Relaxed structures from a DFT study of the aqueous cleavage of the Si-O bond of SiF3-OSiH3 (a cluster model of SiO2) by HF; 3 further explicit waters

They can include metastable forms and fragments. Learned potentials proposed many of the starting structures.

The reactants' complex (4 F, 10 H, 4 O and 2 Si atoms, singlet), relaxed in B3LYP-D4 in a continuum of water:
20
pbc="F F F"
F -0.669 1.095 -3.488
Si -0.486 0.311 -2.117
F 0.552 -0.845 -2.431
F 0.206 1.343 -1.134
O -1.892 -0.203 -1.621
Si -2.915 -1.033 -0.602
F -0.009 -1.134 0.434
O 2.277 1.576 1.66
O -0.157 0.589 2.084
O 2.746 -0.708 0.198
H -2.876 -0.412 0.737
H -4.265 -0.898 -1.19
H -2.515 -2.453 -0.555
H 0.726 1.059 2.005
H 2.576 0.796 1.13
H 2.859 1.602 2.434
H -0.11 -0.386 1.155
H -0.835 1.243 1.85
H 1.807 -0.984 0.179
H 2.98 -0.557 -0.73

The products' complex (4 F, 10 H, 4 O and 2 Si atoms, singlet), relaxed in B3LYP-D4 in a continuum of water:
20
pbc="F F F"
F 0.536 1.382 -1.034
Si 1.986 0.575 -0.928
F 2.16 0.414 -2.574
F 2.885 1.973 -0.85
O -1.418 -0.912 0.132
Si -2.876 -0.97 -0.671
F 3.292 -0.409 -0.582
O 1.743 0.67 0.955
O 0.954 -1.01 -0.914
O -0.7 0.948 1.938
H -3.184 0.341 -1.293
H -2.719 -2.01 -1.711
H -3.965 -1.335 0.268
H -1.08 1.834 1.821
H 0.823 0.792 1.34
H -0.792 0.746 2.884
H 1.403 -1.809 -0.593
H -1.278 -0.235 0.845
H 0.019 -0.993 -0.523
H 2.212 0.008 1.489

An intermediate (4 F, 10 H, 4 O and 2 Si atoms, singlet), relaxed in B3LYP-D4 in a continuum of water:
20
pbc="F F F"
F 1.773 0.372 -2.765
Si 1.23 0.872 -1.311
F 2.708 1.647 -1.028
F 0.462 2.31 -1.202
O 1.412 -0.089 0.034
Si 2.652 -0.184 1.148
F -0.27 0.137 -1.652
O -0.591 -1.827 0.79
O -2.674 1.046 -0.81
O -2.693 -0.528 1.15
H 2.247 -1.239 2.104
H 3.92 -0.57 0.49
H 2.812 1.101 1.865
H -1.826 0.792 -1.237
H 0.092 -1.217 0.42
H -0.727 -2.512 0.116
H -3.368 0.85 -1.461
H -2.742 0.153 0.353
H -1.804 -1.091 1.017
H -2.614 -0.022 1.979

An intermediate (4 F, 10 H, 4 O and 2 Si atoms, singlet), relaxed in B3LYP-D4 in a continuum of water:
20
pbc="F F F"
F -2.095 1.159 0.323
Si -1.253 -0.04 -0.505
F -1.334 -1.166 0.748
F -0.371 -1.034 -1.523
O 0.264 0.643 0.089
Si 0.497 2.055 0.93
F -2.69 -0.588 -1.184
O 0.78 -2.854 1.145
O -1.171 1.276 -1.981
O 2.155 -0.977 0.167
H -0.123 2.007 2.276
H 1.966 2.191 1.087
H -0.023 3.222 0.183
H 1.693 -1.816 0.58
H 0.949 -3.026 2.085
H -0.077 -2.375 1.112
H -1.105 0.887 -2.87
H -1.91 1.909 -2.01
H 2.474 -1.212 -0.723
H 1.374 -0.262 0.07

An intermediate (4 F, 10 H, 4 O and 2 Si atoms, singlet), relaxed in B3LYP-D4 in a continuum of water:
20
pbc="F F F"
F 1.896 0.427 -1.701
Si 0.39 1.092 -1.364
F 1.043 2.547 -0.884
F 0.148 1.578 -2.935
O 0.671 0.411 0.383
Si 2.092 -0.316 0.972
F -1.143 1.493 -0.862
O -0.333 -0.59 -1.796
O -1.925 -1.662 -0.091
O -1.413 0.214 1.909
H 3.211 0.633 0.83
H 1.793 -0.577 2.397
H 2.341 -1.579 0.253
H -1.973 1.005 1.975
H 0.315 -1.262 -2.067
H -0.983 -1.027 -1.134
H -1.907 -1.058 0.684
H -2.847 -1.675 -0.393
H -1.237 -0.061 2.824
H -0.139 0.406 0.998
